Relaxed structures from a DFT study of N on Si's site next to interstitial O in Si (Fd-3m)

They can include metastable forms, forms that only their symmetry keeps from distorting, and reference structures, such as a clean host or a free molecule. Many lattices were held, and may come from another functional. Learned potentials proposed many of the starting structures, and made any amorphous part.

A supercell with the defect (1 N, 1 O and 215 Si atoms, net moment 1 μB), relaxed in HSE06:
217
Lattice="16.3327 0 0 0 0 16.3327 0 -16.3327 0" pbc="T T T"
Si 14.284 -1.493 0.351
Si 0.298 -15.776 0.499
Si 6.105 -15.657 0.676
Si 11.502 -15.578 0.68
Si 3.315 -13.008 0.664
Si 8.818 -12.912 0.678
Si 14.251 -12.892 0.698
Si 0.674 -10.209 0.679
Si 6.112 -10.238 0.671
Si 11.554 -10.188 0.683
Si 3.447 -7.529 0.677
Si 8.865 -7.452 0.673
Si 14.294 -7.481 0.681
Si 0.784 -4.878 0.701
Si 6.12 -4.757 0.677
Si 11.653 -4.653 0.656
Si 3.371 -2.048 0.676
Si 8.842 -2.029 0.675
O 15.423 -2.375 1.083
Si 1.868 -0.709 1.919
Si 4.723 -14.311 2.03
Si 15.603 -14.29 2.022
Si 2.027 -11.585 2.033
Si 7.466 -11.571 2.046
Si 4.786 -8.878 2.045
Si 10.2 -8.826 2.043
Si 15.652 -8.845 2.043
Si 7.488 -6.114 2.038
Si 12.943 -6.091 2.022
Si 4.752 -3.398 2.039
Si 10.22 -3.382 2.027
Si 7.475 -0.675 2.039
Si 12.89 -0.577 2.01
Si 10.161 -14.251 2.056
Si 12.905 -11.536 2.058
Si 2.118 -6.202 2.07
Si 15.909 -3.519 2.159
Si 3.298 -15.681 3.313
Si 8.833 -15.648 3.406
Si 14.274 -15.632 3.417
Si 0.663 -12.947 3.381
Si 6.099 -12.945 3.394
Si 11.561 -12.921 3.412
Si 3.401 -10.229 3.395
Si 8.843 -10.207 3.399
Si 14.285 -10.193 3.411
Si 0.692 -7.506 3.413
Si 6.14 -7.496 3.397
Si 11.573 -7.458 3.388
Si 3.431 -4.78 3.417
Si 8.858 -4.751 3.39
Si 14.312 -4.751 3.391
Si 6.116 -2.04 3.397
Si 11.592 -2.021 3.366
Si 0.776 -2.067 3.512
Si 2.022 -14.305 4.743
Si 12.944 -3.385 4.744
Si 4.713 -0.679 4.716
Si 10.224 -0.673 4.747
Si 7.469 -14.291 4.764
Si 12.921 -14.281 4.784
Si 4.756 -11.581 4.765
Si 10.203 -11.562 4.77
Si 15.641 -11.582 4.753
Si 2.045 -8.872 4.769
Si 7.492 -8.85 4.767
Si 12.929 -8.822 4.763
Si 4.789 -6.139 4.77
Si 10.211 -6.112 4.761
Si 15.67 -6.122 4.763
Si 2.119 -3.429 4.837
Si 7.493 -3.395 4.755
Si 15.647 -0.691 4.761
Si 0.671 -15.657 6.121
Si 6.095 -15.658 6.102
Si 11.564 -15.649 6.133
Si 3.39 -12.95 6.114
Si 8.839 -12.929 6.124
Si 14.287 -12.925 6.137
Si 0.678 -10.233 6.122
Si 6.123 -10.214 6.121
Si 11.571 -10.197 6.125
Si 3.41 -7.499 6.12
Si 8.856 -7.484 6.122
Si 14.301 -7.479 6.131
Si 0.693 -4.771 6.14
Si 6.147 -4.768 6.123
Si 11.58 -4.748 6.112
Si 8.862 -2.036 6.112
Si 14.291 -2.039 6.129
Si 3.444 -2.039 6.162
Si 4.752 -14.299 7.483
Si 10.203 -14.287 7.491
Si 15.65 -14.294 7.491
Si 2.036 -11.59 7.487
Si 7.483 -11.57 7.487
Si 12.928 -11.56 7.496
Si 4.767 -8.856 7.486
Si 15.653 -8.868 7.486
Si 10.212 -8.842 7.488
Si 2.051 -6.142 7.488
Si 7.5 -6.127 7.489
Si 12.937 -6.11 7.483
Si 4.799 -3.408 7.499
Si 10.218 -3.394 7.483
Si 15.656 -3.402 7.488
Si 2.04 -0.681 7.486
Si 7.493 -0.676 7.468
Si 12.929 -0.678 7.492
Si 6.121 -12.937 8.841
Si 3.403 -10.222 8.841
Si 8.848 -10.206 8.845
Si 0.686 -7.507 8.84
Si 6.131 -7.49 8.844
Si 11.58 -7.479 8.842
Si 3.418 -4.773 8.84
Si 8.864 -4.763 8.845
Si 0.682 -2.042 8.849
Si 6.153 -2.042 8.842
Si 3.396 -15.657 8.853
Si 8.855 -15.651 8.86
Si 14.292 -15.654 8.855
Si 0.678 -12.944 8.861
Si 11.568 -12.927 8.854
Si 14.294 -10.22 8.871
Si 14.296 -4.756 8.855
Si 11.575 -2.037 8.857
Si 2.034 -14.303 10.225
Si 7.479 -14.293 10.21
Si 12.933 -14.291 10.217
Si 4.763 -11.579 10.207
Si 10.206 -11.564 10.211
Si 15.648 -11.601 10.242
Si 2.043 -8.864 10.206
Si 7.491 -8.847 10.209
Si 12.936 -8.837 10.213
Si 4.772 -6.132 10.21
Si 10.224 -6.122 10.209
Si 15.658 -6.14 10.193
Si 2.053 -3.411 10.194
Si 7.499 -3.403 10.202
Si 12.939 -3.389 10.223
Si 4.779 -0.687 10.191
Si 10.237 -0.671 10.239
Si 15.654 -0.682 10.216
Si 0.701 -4.788 11.543
Si 3.429 -2.061 11.544
Si 0.678 -15.67 11.594
Si 6.112 -15.653 11.57
Si 11.623 -15.646 11.623
Si 14.29 -12.977 11.621
Si 3.397 -12.934 11.571
Si 8.844 -12.931 11.567
Si 0.677 -10.213 11.573
Si 6.127 -10.215 11.565
Si 11.574 -10.202 11.568
Si 3.41 -7.503 11.566
Si 8.859 -7.484 11.565
Si 14.296 -7.474 11.578
Si 6.141 -4.769 11.566
Si 11.578 -4.756 11.576
Si 8.839 -2.032 11.561
Si 14.302 -2.031 11.595
Si 4.744 -14.299 12.937
Si 10.206 -14.287 12.933
Si 2.04 -11.569 12.929
Si 7.482 -11.572 12.935
Si 12.929 -11.565 12.933
Si 4.771 -8.858 12.933
Si 10.216 -8.839 12.935
Si 15.651 -8.847 12.932
Si 2.05 -6.139 12.924
Si 7.501 -6.128 12.931
Si 12.947 -6.101 12.949
Si 4.775 -3.414 12.924
Si 10.188 -3.396 12.907
Si 15.675 -3.427 12.898
Si 2.07 -0.709 12.906
Si 7.475 -0.677 12.929
Si 15.656 -14.351 13.013
Si 13.013 -0.658 13.03
Si 0.799 -2.168 14.199
Si 11.521 -2.007 14.243
Si 3.374 -15.668 14.291
Si 8.828 -15.64 14.287
Si 0.672 -12.92 14.287
Si 6.106 -12.933 14.289
Si 11.546 -12.903 14.284
Si 3.396 -10.212 14.292
Si 8.847 -10.202 14.289
Si 14.287 -10.202 14.294
Si 0.678 -7.484 14.291
Si 6.141 -7.496 14.285
Si 11.578 -7.467 14.294
Si 3.429 -4.795 14.277
Si 8.853 -4.753 14.292
Si 14.313 -4.721 14.303
Si 6.117 -2.041 14.29
Si 14.374 -15.673 14.541
Si 1.9 -14.399 15.633
Si 4.786 -6.145 15.649
Si 7.483 -3.396 15.65
Si 12.988 -3.224 15.573
Si 10.19 -0.656 15.647
Si 7.465 -14.287 15.653
Si 12.89 -14.238 15.665
Si 4.714 -11.612 15.654
Si 10.194 -11.556 15.659
Si 15.638 -11.566 15.657
Si 2.04 -8.849 15.654
Si 7.493 -8.847 15.657
Si 12.927 -8.838 15.655
Si 10.257 -6.068 15.657
Si 15.658 -6.12 15.662
Si 2.075 -3.462 15.659
Si 4.742 -0.689 15.652
N 15.232 -0.199 15.884
